Relaxed structures from a DFT study of these cases:
- an N dangling bond (backed by three Ga) with added H near the interface of SiO2 on the polar faces of Al0.25Ga0.75N
- an N dangling bond (backed by three Ga) near the interface of SiO2 on the polar faces of Al0.25Ga0.75N

They can include metastable forms and reference structures, such as a clean host or a free molecule. Learned potentials proposed many of the starting structures, and made any amorphous part.

A periodic cell (Al20Ga59H6N75O73Si33, charge +1, net moment 1 μB), relaxed in r2SCAN:
266
Lattice="11.4786 0 0 -0.4415 11.4701 0 0.8757 -0.6175 24.9292" pbc="T T T"
N 2.311 8.828 0.426
N 8.525 7.186 0.507
N 4.631 11.063 0.581
N 9.43 4.162 0.695
N 3.331 5.703 0.736
N 0.191 6.43 0.702
N 5.432 7.939 0.684
N 7.237 1.92 0.842
N 6.294 4.963 0.793
N 7.789 10.329 0.84
N 1.876 0.395 0.86
N 10.375 1.123 0.927
N 4.152 2.69 0.898
N 1.054 3.378 0.854
N 10.76 9.556 0.854
Ga 4.097 9.306 1.231
Ga 3.744 0.846 1.306
Ga 8.099 5.427 1.326
Ga 1.941 7.024 1.279
Ga 10.33 7.706 1.253
Ga 7.238 8.525 1.329
Al 1.059 10.048 1.298
Ga 6.802 0.099 1.355
Ga 9.028 2.393 1.419
Ga 2.804 3.954 1.443
Ga 11.187 4.69 1.364
Al 5.032 6.204 1.43
Al 0.596 1.644 1.467
Ga 5.924 3.19 1.462
Al 9.491 10.849 1.453
N 10.297 7.718 3.221
N 4.122 9.229 3.22
N 1.119 9.979 3.204
N 6.788 0.097 3.296
N 3.739 0.86 3.27
N 0.639 1.641 3.324
N 11.193 4.688 3.298
N 8.064 5.455 3.276
N 5.023 6.228 3.304
N 1.994 7.012 3.257
N 7.176 8.487 3.266
N 9.457 10.794 3.318
N 8.991 2.409 3.353
N 5.925 3.218 3.378
N 2.829 3.994 3.362
Ga 1.964 0.328 3.889
Ga 10.338 1.122 3.948
Al 6.338 4.977 3.939
Al 3.277 5.747 3.928
Ga 0.184 6.48 3.897
Ga 8.539 7.234 3.923
Al 5.441 7.998 3.893
Al 2.398 8.76 3.897
Ga 10.798 9.502 3.881
Ga 7.674 10.283 3.933
Ga 4.586 11.03 3.924
Ga 7.221 1.885 3.971
Ga 4.146 2.655 3.952
Ga 1.051 3.428 3.964
Ga 9.419 4.206 3.954
N 1.955 0.342 5.827
N 6.342 4.973 5.826
N 3.248 5.756 5.821
N 5.431 8.032 5.793
N 2.421 8.739 5.816
N 10.792 9.514 5.821
N 10.334 1.114 5.875
N 7.205 1.844 5.902
N 4.134 2.651 5.884
N 1.013 3.444 5.887
N 9.461 4.215 5.889
N 0.204 6.452 5.86
N 8.541 7.252 5.864
N 7.637 10.314 5.882
N 4.613 11.012 5.883
Al 1.944 6.984 6.439
Al 6.779 0.093 6.496
Ga 3.715 0.844 6.492
Ga 0.633 1.622 6.491
Ga 8.995 2.397 6.475
Ga 5.914 3.188 6.507
Ga 2.799 3.958 6.472
Al 11.203 4.697 6.475
Ga 8.097 5.465 6.536
Ga 5.027 6.249 6.52
Ga 10.324 7.746 6.482
Ga 7.192 8.512 6.518
Al 4.156 9.26 6.468
Ga 1.074 10.034 6.472
Ga 9.448 10.782 6.467
N 1.945 6.961 8.333
N 6.775 0.109 8.389
N 3.687 0.888 8.441
N 0.666 1.577 8.429
N 8.991 2.384 8.389
N 2.827 3.918 8.403
N 11.201 4.668 8.354
N 10.297 7.772 8.423
N 4.194 9.234 8.376
N 1.084 10.096 8.432
N 9.456 10.767 8.398
N 5.88 3.227 8.454
N 8.052 5.444 8.482
N 5.076 6.247 8.508
N 7.15 8.483 8.476
Ga 2.396 8.759 8.934
Ga 10.325 1.102 8.993
Ga 7.222 1.909 9.043
Al 4.132 2.676 8.959
Ga 9.433 4.165 9.038
Ga 3.288 5.685 9.049
Ga 0.136 6.463 8.965
Ga 7.675 10.285 9.02
Ga 4.575 11.045 9.044
Al 1.974 0.37 9.069
Ga 1.048 3.39 9.057
Al 6.336 4.951 9.15
Ga 8.533 7.241 9.122
Ga 10.796 9.539 9.097
Al 5.437 8.009 9.165
N 4.099 2.727 10.792
N 10.314 1.117 10.894
N 9.447 4.101 10.946
N 0.169 6.487 10.887
N 2.375 8.684 10.863
N 7.708 10.29 10.935
N 2.007 0.389 11.016
N 7.266 1.913 10.992
N 1.006 3.306 11
N 3.217 5.72 11.032
N 4.545 11.023 11.029
N 6.329 4.929 11.107
N 8.552 7.241 11.06
N 10.844 9.577 11.094
Al 1.89 6.952 11.212
N 5.357 8.077 11.153
Ga 6.806 0.11 11.538
Ga 3.82 1.003 11.537
Ga 11.211 4.67 11.541
Al 0.564 1.536 11.583
Al 9.034 2.366 11.576
Ga 5.831 3.08 11.594
Ga 1.196 10.05 11.601
Ga 9.449 10.829 11.557
Ga 2.762 3.889 11.67
Ga 8.173 5.406 11.676
Ga 7.232 8.536 11.698
Al 3.957 9.334 11.663
Ga 4.989 6.212 11.812
Ga 10.345 7.739 11.764
O 5.065 1.955 13.042
O 2.658 9.751 13.107
O 11.72 0.939 13.197
H 2.812 3.78 13.188
O 6.948 -0.073 13.309
O 9.316 2.12 13.267
O 11.392 5.133 13.281
H 10.55 7.854 13.278
O 8.692 5.25 13.394
O 7.532 8.902 13.467
O 5 6.027 13.637
O 9.092 11.023 13.756
Si 10.301 1.068 13.977
Si 7.506 10.395 14.053
Si 10.082 5.227 14.204
O 3.267 7.684 14.602
Si 5.197 2.251 14.654
Si 2.987 9.264 14.673
O 6.375 3.39 14.777
O 4.378 10.031 14.899
Si 4.14 6.35 14.961
O 3.725 2.699 15.157
O 10.142 3.986 15.233
O 2.997 5.221 15.24
O 10.091 6.538 15.195
O 10.627 1.443 15.514
O 5.601 0.997 15.579
O 6.911 10.451 15.571
O 1.146 3.23 15.678
Si 2.68 3.741 15.814
O 1.856 9.521 15.801
Si 5.364 10.892 15.847
O 7.743 5.564 15.908
Si 11.063 2.943 16.019
Si 7.111 4.05 16.075
O 5.035 6.582 16.337
Si 8.932 6.648 16.297
O 8.592 8.241 16.52
O 10.876 9.623 16.635
O 8.122 2.984 16.753
O 5.908 4.258 17.15
Si 0.926 9.354 17.133
Si 9.427 9.369 17.344
O 4.864 10.523 17.337
O 2.954 3.784 17.389
O 10.621 3.059 17.587
O 8.577 10.728 17.629
Si 5.578 5.759 17.663
O 9.453 6.175 17.762
O 1.043 7.897 17.881
Si 9.065 2.952 18.083
O 1.393 10.481 18.221
O 6.904 6.266 18.507
Si 3.111 4.619 18.737
O 4.372 5.638 18.728
O 9.825 8.881 18.846
Si 5.336 -0.441 18.865
Si 8.436 0.038 18.948
O 8.895 1.573 18.888
Si 8.415 5.761 18.934
O 4.42 0.899 19.036
O 1.812 5.546 18.99
O 6.851 -0.009 19.136
O 8.565 4.149 19.075
Si 1.359 7.071 19.261
Si 1.613 -0.389 19.718
O 1.981 1.182 19.819
O 3.359 3.433 19.803
O 4.426 9.781 19.816
Si 3.462 1.836 19.962
O 2.568 7.853 20.005
Si 9.887 9.819 20.175
O 11.13 10.842 20.169
O 8.89 6.454 20.32
O 11.56 6.909 20.265
O 8.584 10.754 20.263
Si 3.226 9.146 20.708
O 2.111 10.321 20.803
Si 10.173 7.123 21.05
O 9.983 8.708 21.328
O 4.1 1.747 21.448
O 5.884 -0.25 22.054
O 3.617 8.71 22.245
Si 5.067 1.052 22.474
O 10.151 6.483 22.582
O 6.285 1.94 23.14
O 6.113 8.617 23.137
O 1.609 7.24 23.207
O 5.428 4.013 23.341
O 8.896 4.169 23.343
O 11.561 4.222 23.279
O 10.18 1.91 23.408
O 2.82 4.606 23.359
O 7.432 6.21 23.426
O 1.531 0.865 23.495
O 4.785 6.473 23.475
Si 2.672 8.374 23.541
O 8.191 -0.572 23.563
O 8.674 8.312 23.582
O 10.327 10.33 23.599
Ga 6.011 10.353 23.552
O 4.104 0.497 23.684
Ga 1.259 5.517 23.685
Si 9.027 6.753 23.706
O 1.897 9.813 23.679
Si 10.273 3.453 23.813
Ga 7.167 4.208 23.791
Ga 11.264 0.575 23.88
Si 4.253 4.988 23.885
Si 6.162 7.238 23.852
Si 2.655 -0.114 24.038
Si 8.859 9.85 24
H 8.128 1.272 24.747
H 5.093 2.13 24.813
H 1.953 2.754 24.758
H 11.582 9.035 24.763

A periodic cell (Al20Ga59H6N75O73Si33, charge +1, net moment 1 μB), relaxed in HSE06:
266
Lattice="11.4786 0 0 -0.4415 11.4701 0 0.8757 -0.6175 24.9292" pbc="T T T"
N 2.321 8.832 0.434
N 8.534 7.197 0.515
N 4.634 11.071 0.593
N 9.437 4.172 0.711
N 0.201 6.434 0.717
N 5.438 7.947 0.698
N 6.304 4.976 0.811
N 3.338 5.709 0.751
N 1.883 0.4 0.877
N 10.377 1.131 0.94
N 7.242 1.929 0.855
N 4.161 2.696 0.907
N 1.061 3.383 0.87
N 10.767 9.564 0.864
N 7.792 10.335 0.856
Ga 4.102 9.314 1.239
Ga 3.751 0.854 1.319
Ga 8.107 5.438 1.336
Ga 1.95 7.031 1.288
Ga 10.341 7.713 1.261
Ga 7.244 8.53 1.337
Al 1.066 10.053 1.305
Ga 6.806 0.107 1.363
Ga 9.032 2.403 1.431
Ga 11.195 4.695 1.376
Al 5.036 6.212 1.444
Al 0.599 1.649 1.477
Ga 5.93 3.202 1.471
Ga 2.812 3.959 1.453
Al 9.498 10.856 1.46
N 10.302 7.723 3.227
N 4.126 9.236 3.225
N 1.125 9.983 3.211
N 6.79 0.104 3.302
N 3.744 0.867 3.279
N 0.643 1.646 3.332
N 11.197 4.694 3.307
N 8.07 5.462 3.284
N 5.027 6.235 3.314
N 1.998 7.018 3.263
N 7.18 8.492 3.272
N 9.461 10.798 3.324
N 8.994 2.415 3.362
N 5.929 3.224 3.385
N 2.833 4 3.371
Ga 1.969 0.332 3.89
Ga 10.341 1.127 3.949
Al 6.344 4.984 3.944
Al 3.28 5.753 3.935
Ga 0.19 6.486 3.902
Ga 8.542 7.24 3.928
Al 5.444 8.005 3.897
Al 2.405 8.763 3.902
Ga 10.803 9.507 3.882
Ga 7.675 10.289 3.935
Ga 4.59 11.034 3.929
Ga 7.225 1.89 3.976
Ga 4.151 2.662 3.958
Ga 1.054 3.435 3.968
Ga 9.424 4.212 3.96
N 1.958 0.345 5.827
N 6.345 4.977 5.828
N 3.251 5.76 5.825
N 5.435 8.036 5.794
N 2.424 8.743 5.819
N 10.794 9.518 5.821
N 10.337 1.117 5.875
N 7.207 1.848 5.904
N 4.136 2.654 5.888
N 1.016 3.447 5.889
N 9.463 4.219 5.892
N 0.206 6.457 5.863
N 8.544 7.256 5.867
N 7.639 10.318 5.882
N 4.615 11.016 5.885
Al 1.947 6.987 6.44
Al 6.781 0.096 6.495
Ga 3.716 0.847 6.491
Ga 0.635 1.625 6.488
Ga 8.998 2.4 6.474
Ga 5.915 3.192 6.506
Ga 2.8 3.961 6.472
Al 11.206 4.7 6.474
Ga 8.099 5.47 6.535
Ga 5.03 6.253 6.517
Ga 10.326 7.751 6.481
Ga 7.193 8.517 6.517
Al 4.16 9.262 6.465
Ga 1.075 10.038 6.469
Ga 9.45 10.785 6.464
N 1.946 6.963 8.334
N 6.775 0.112 8.385
N 3.688 0.888 8.438
N 0.666 1.579 8.425
N 8.992 2.386 8.386
N 2.827 3.921 8.399
N 11.201 4.669 8.351
N 10.296 7.774 8.42
N 4.196 9.237 8.37
N 1.083 10.098 8.426
N 9.456 10.768 8.393
N 5.881 3.23 8.451
N 8.052 5.446 8.479
N 5.078 6.249 8.501
N 7.152 8.485 8.472
Ga 2.398 8.764 8.922
Ga 10.326 1.103 8.984
Ga 7.223 1.911 9.035
Al 4.132 2.678 8.952
Ga 9.432 4.166 9.03
Ga 3.293 5.686 9.041
Ga 0.135 6.464 8.955
Ga 7.674 10.287 9.013
Ga 4.576 11.046 9.035
Al 1.973 0.372 9.062
Ga 1.048 3.391 9.051
Al 6.336 4.954 9.147
Ga 8.532 7.242 9.117
Ga 10.796 9.541 9.092
Al 5.438 8.011 9.159
N 4.099 2.726 10.783
N 2.373 8.687 10.849
N 10.312 1.116 10.882
N 9.445 4.104 10.937
N 0.171 6.486 10.876
N 7.708 10.292 10.926
N 2.007 0.388 11.008
N 7.264 1.914 10.981
N 1.002 3.308 10.992
N 3.217 5.723 11.018
N 4.542 11.023 11.018
N 6.325 4.93 11.102
N 8.55 7.241 11.052
N 5.356 8.077 11.143
N 10.844 9.579 11.085
Al 1.891 6.955 11.181
Ga 6.805 0.11 11.524
Ga 3.817 1.002 11.514
Ga 11.209 4.671 11.535
Al 0.56 1.535 11.566
Al 9.034 2.368 11.557
Ga 5.83 3.08 11.582
Al 3.954 9.332 11.649
Ga 1.193 10.049 11.585
Ga 9.447 10.831 11.55
Ga 2.76 3.892 11.653
Ga 8.171 5.406 11.669
Ga 10.346 7.738 11.75
Ga 7.231 8.54 11.684
Ga 4.985 6.215 11.803
O 5.063 1.971 13.033
O 2.667 9.719 13.099
O 11.714 0.931 13.175
O 9.321 2.124 13.246
H 2.816 3.784 13.175
O 6.935 -0.077 13.293
O 11.374 5.143 13.271
H 10.549 7.85 13.269
O 8.685 5.246 13.386
O 7.53 8.911 13.45
O 4.986 6.044 13.628
O 9.08 11.032 13.727
Si 10.3 1.07 13.953
Si 7.497 10.401 14.034
Si 10.071 5.226 14.198
Si 5.186 2.249 14.646
O 3.265 7.677 14.635
Si 2.98 9.253 14.673
O 6.358 3.388 14.79
O 4.359 10.031 14.91
Si 4.136 6.34 14.962
O 3.713 2.688 15.15
O 10.147 3.985 15.225
O 2.996 5.207 15.222
O 10.071 6.53 15.193
O 10.627 1.441 15.488
O 5.589 0.991 15.562
O 6.905 10.454 15.55
O 1.142 3.222 15.677
Si 2.673 3.734 15.805
O 1.833 9.508 15.784
Si 5.36 10.892 15.837
O 7.73 5.551 15.911
Si 11.059 2.935 16.007
Si 7.101 4.039 16.082
O 5.031 6.548 16.34
Si 8.917 6.634 16.298
O 8.578 8.224 16.527
O 10.862 9.599 16.636
O 8.121 2.978 16.747
Si 0.915 9.335 17.121
O 5.912 4.239 17.169
Si 9.415 9.352 17.345
O 4.883 10.527 17.333
O 2.948 3.792 17.376
O 10.614 3.036 17.574
O 8.565 10.708 17.631
Si 5.575 5.739 17.67
O 9.439 6.159 17.759
O 1.042 7.884 17.878
Si 9.062 2.938 18.074
O 1.381 10.465 18.202
O 6.898 6.245 18.516
Si 3.106 4.607 18.733
O 4.369 5.621 18.733
O 9.814 8.871 18.846
Si 5.341 -0.461 18.866
Si 8.432 0.023 18.948
O 8.879 1.559 18.873
Si 8.409 5.742 18.934
O 4.428 0.878 19.04
O 1.809 5.533 18.995
O 8.569 4.131 19.071
O 6.853 -0.038 19.159
Si 1.354 7.058 19.258
Si 1.612 -0.41 19.697
O 1.979 1.161 19.791
O 3.354 3.409 19.784
O 4.421 9.755 19.8
Si 3.456 1.815 19.947
O 2.562 7.836 20.002
Si 9.886 9.81 20.169
O 11.136 10.82 20.161
O 8.891 6.435 20.316
O 11.554 6.902 20.261
O 8.596 10.756 20.262
Si 3.224 9.127 20.699
O 2.113 10.304 20.779
Si 10.167 7.115 21.043
O 9.973 8.699 21.32
O 4.07 1.727 21.441
O 5.848 -0.269 22.075
O 3.605 8.695 22.239
Si 5.037 1.036 22.464
O 10.141 6.491 22.58
O 6.274 1.943 23.09
O 1.611 7.247 23.236
O 6.106 8.62 23.16
O 11.566 4.238 23.301
O 10.188 1.928 23.427
O 5.444 4.003 23.382
O 8.905 4.189 23.371
O 2.839 4.612 23.377
O 7.438 6.225 23.44
O 1.528 0.866 23.525
O 4.8 6.471 23.492
Si 2.678 8.378 23.55
O 8.189 -0.569 23.587
O 8.674 8.321 23.597
O 10.322 10.339 23.625
Ga 6.012 10.358 23.562
O 4.093 0.531 23.703
Ga 1.279 5.519 23.701
Si 9.034 6.764 23.714
O 1.92 9.823 23.694
Si 10.281 3.469 23.832
Ga 7.178 4.254 23.811
Ga 11.261 0.584 23.894
Si 4.272 4.988 23.902
Si 6.166 7.244 23.871
Si 8.857 9.855 24.02
Si 2.658 -0.105 24.059
H 8.138 1.278 24.762
H 5.093 2.132 24.824
H 1.959 2.751 24.776
H 11.59 9.048 24.775

A periodic cell (Al20Ga59H6N75O73Si33, charge +2), relaxed in HSE06:
266
Lattice="11.4786 0 0 -0.4415 11.4701 0 0.8757 -0.6175 24.9292" pbc="T T T"
N 2.328 8.809 0.405
N 8.547 7.201 0.501
N 4.627 11.073 0.585
N 9.432 4.163 0.679
N 3.362 5.651 0.698
N 0.21 6.409 0.684
N 5.443 7.929 0.664
N 7.237 1.921 0.839
N 6.298 4.967 0.761
N 1.871 0.374 0.884
N 10.368 1.115 0.939
N 4.148 2.666 0.945
N 1.054 3.359 0.866
N 10.767 9.546 0.864
N 7.788 10.326 0.855
Ga 4.108 9.31 1.222
Ga 8.124 5.434 1.335
Ga 1.944 7.019 1.274
Ga 10.355 7.697 1.266
Ga 7.248 8.525 1.344
Al 1.064 10.029 1.315
Ga 6.8 0.099 1.37
Ga 3.737 0.823 1.355
Ga 9.029 2.392 1.43
Ga 11.192 4.677 1.37
Al 5.041 6.207 1.428
Al 0.587 1.627 1.491
Ga 5.927 3.183 1.466
Ga 2.794 3.92 1.477
Al 9.496 10.84 1.47
N 2.006 6.997 3.235
N 10.306 7.703 3.22
N 4.13 9.22 3.204
N 1.126 9.962 3.209
N 6.788 0.093 3.3
N 3.738 0.847 3.296
N 0.64 1.629 3.337
N 11.194 4.68 3.294
N 8.066 5.45 3.265
N 5.027 6.218 3.288
N 7.18 8.477 3.265
N 9.46 10.782 3.326
N 8.992 2.405 3.354
N 5.929 3.218 3.371
N 2.828 3.988 3.375
Ga 1.963 0.313 3.908
Al 6.343 4.971 3.948
Al 3.282 5.738 3.938
Ga 0.192 6.467 3.905
Ga 8.544 7.227 3.931
Al 5.444 7.991 3.896
Al 2.41 8.746 3.899
Ga 10.803 9.49 3.891
Ga 7.674 10.278 3.944
Ga 4.592 11.017 3.94
Ga 10.336 1.112 3.959
Ga 7.224 1.88 3.981
Ga 4.152 2.647 3.967
Ga 1.046 3.418 3.979
Ga 9.423 4.198 3.963
N 1.955 0.33 5.834
N 6.345 4.966 5.823
N 3.253 5.747 5.82
N 5.434 8.021 5.786
N 2.425 8.727 5.809
N 10.794 9.504 5.821
N 10.334 1.105 5.877
N 7.205 1.838 5.901
N 4.137 2.643 5.887
N 1.014 3.434 5.891
N 9.462 4.208 5.887
N 0.209 6.443 5.855
N 8.544 7.243 5.861
N 7.638 10.305 5.881
N 4.615 11.001 5.885
Al 1.95 6.974 6.445
Al 6.781 0.084 6.502
Ga 3.715 0.834 6.5
Ga 0.632 1.611 6.5
Ga 8.997 2.389 6.482
Ga 5.915 3.182 6.515
Ga 2.8 3.949 6.48
Al 11.205 4.688 6.481
Ga 8.099 5.459 6.542
Ga 5.03 6.242 6.526
Ga 10.327 7.737 6.488
Ga 7.193 8.504 6.522
Al 4.16 9.247 6.47
Ga 1.076 10.022 6.478
Ga 9.449 10.773 6.473
N 1.947 6.951 8.332
N 6.776 0.101 8.387
N 3.688 0.878 8.44
N 0.665 1.568 8.429
N 8.992 2.376 8.389
N 2.827 3.91 8.402
N 11.201 4.659 8.353
N 10.297 7.762 8.42
N 4.195 9.225 8.37
N 1.084 10.085 8.428
N 9.456 10.757 8.396
N 5.881 3.22 8.453
N 8.052 5.436 8.479
N 5.078 6.238 8.502
N 7.152 8.475 8.47
Ga 2.398 8.75 8.93
Ga 10.324 1.091 8.994
Ga 7.223 1.901 9.044
Al 4.132 2.668 8.96
Ga 9.433 4.157 9.04
Ga 3.292 5.676 9.05
Ga 0.137 6.454 8.963
Ga 7.675 10.277 9.022
Ga 4.577 11.035 9.041
Al 1.973 0.36 9.068
Ga 1.048 3.38 9.06
Ga 8.532 7.232 9.124
Ga 10.796 9.53 9.101
Al 6.336 4.944 9.155
Al 5.439 8.001 9.164
N 4.1 2.716 10.79
N 10.311 1.107 10.888
N 9.446 4.097 10.943
N 0.172 6.478 10.879
N 2.373 8.676 10.853
N 7.71 10.284 10.932
N 2.007 0.378 11.011
N 7.266 1.905 10.985
N 1.003 3.298 10.998
N 3.218 5.714 11.023
N 4.543 11.015 11.019
N 6.327 4.922 11.106
N 8.55 7.234 11.055
N 5.358 8.07 11.142
N 10.844 9.572 11.089
Al 1.891 6.944 11.196
Ga 6.806 0.102 11.531
Ga 3.816 0.991 11.517
Ga 11.209 4.663 11.543
Al 0.559 1.525 11.573
Al 9.035 2.359 11.565
Ga 5.833 3.072 11.592
Ga 1.195 10.039 11.589
Ga 9.448 10.823 11.564
Ga 2.762 3.882 11.661
Ga 8.172 5.399 11.678
Ga 7.232 8.532 11.692
Al 3.957 9.323 11.651
Ga 4.988 6.21 11.807
Ga 10.346 7.73 11.756
O 5.08 1.978 13.043
O 2.682 9.712 13.097
O 11.711 0.913 13.178
H 2.817 3.777 13.183
O 6.924 -0.091 13.299
O 9.323 2.119 13.253
O 11.377 5.147 13.275
H 10.553 7.847 13.274
O 8.688 5.25 13.394
O 7.527 8.902 13.458
O 4.997 6.061 13.631
O 9.074 11.028 13.736
Si 10.3 1.063 13.961
Si 7.491 10.392 14.042
Si 10.075 5.232 14.204
Si 5.202 2.26 14.655
O 3.283 7.692 14.667
Si 2.979 9.263 14.677
O 6.373 3.399 14.804
O 4.338 10.063 14.943
Si 4.154 6.351 14.969
O 3.727 2.695 15.155
O 10.153 3.99 15.229
O 3.011 5.218 15.219
O 10.076 6.539 15.198
O 10.637 1.446 15.492
O 5.611 1.009 15.579
O 6.897 10.447 15.559
O 1.155 3.23 15.666
Si 2.684 3.744 15.795
O 1.799 9.523 15.755
O 7.744 5.55 15.934
Si 5.361 10.908 15.855
Si 11.073 2.942 16.002
Si 7.119 4.036 16.1
O 5.056 6.546 16.346
Si 8.925 6.641 16.305
O 8.564 8.226 16.53
O 10.829 9.623 16.633
O 8.14 2.975 16.764
Si 0.888 9.358 17.091
O 5.934 4.238 17.194
Si 9.387 9.362 17.346
O 2.956 3.808 17.37
O 4.89 10.562 17.363
O 10.642 3.049 17.573
O 8.534 10.714 17.646
Si 5.601 5.744 17.678
O 9.459 6.18 17.77
O 1.025 7.911 17.854
Si 9.094 2.946 18.081
O 1.363 10.482 18.177
O 6.918 6.248 18.54
Si 3.109 4.646 18.71
O 4.387 5.638 18.738
O 9.791 8.874 18.847
Si 5.344 -0.39 18.881
O 8.93 1.57 18.893
Si 8.435 5.747 18.941
Si 8.428 0.052 18.96
O 1.82 5.581 18.968
O 4.413 0.939 19.056
O 8.6 4.139 19.081
O 6.847 0.056 19.179
Si 1.366 7.102 19.228
Si 1.575 -0.385 19.66
O 1.921 1.193 19.718
O 3.318 3.455 19.783
Si 3.382 1.858 19.902
O 4.442 9.852 19.867
O 2.581 7.894 19.959
O 11.106 10.837 20.141
Si 9.862 9.82 20.161
O 8.926 6.426 20.336
O 11.589 6.947 20.263
O 8.565 10.755 20.273
Si 3.209 9.184 20.68
O 2.086 10.351 20.757
Si 10.197 7.14 21.032
O 9.97 8.716 21.321
O 3.899 1.759 21.444
O 5.989 0.101 22.213
O 3.584 8.743 22.229
Si 4.888 1.184 22.492
O 10.209 6.534 22.594
O 5.532 3.897 23.148
O 5.785 2.471 23.246
O 1.673 7.194 23.196
O 6.006 8.642 23.176
O 8.958 4.146 23.258
O 11.606 4.183 23.271
O 2.86 4.546 23.317
O 10.181 1.893 23.417
O 7.508 6.246 23.399
O 4.992 6.267 23.384
O 1.512 0.861 23.533
Si 2.662 8.386 23.53
Ga 5.998 10.417 23.547
O 8.19 -0.566 23.589
O 8.623 8.339 23.578
O 10.326 10.31 23.63
O 4.049 0.516 23.71
Ga 1.281 5.488 23.673
Si 9.096 6.819 23.708
O 1.87 9.805 23.694
Si 10.308 3.434 23.8
Ga 7.309 4.369 23.809
Si 6.212 7.253 23.842
Ga 11.251 0.557 23.896
Si 4.252 4.935 23.892
Si 8.853 9.863 24.027
Si 2.619 -0.128 24.076
H 8.16 1.255 24.749
H 1.945 2.708 24.773
H 11.585 9.039 24.777
H 5.064 2.077 24.863
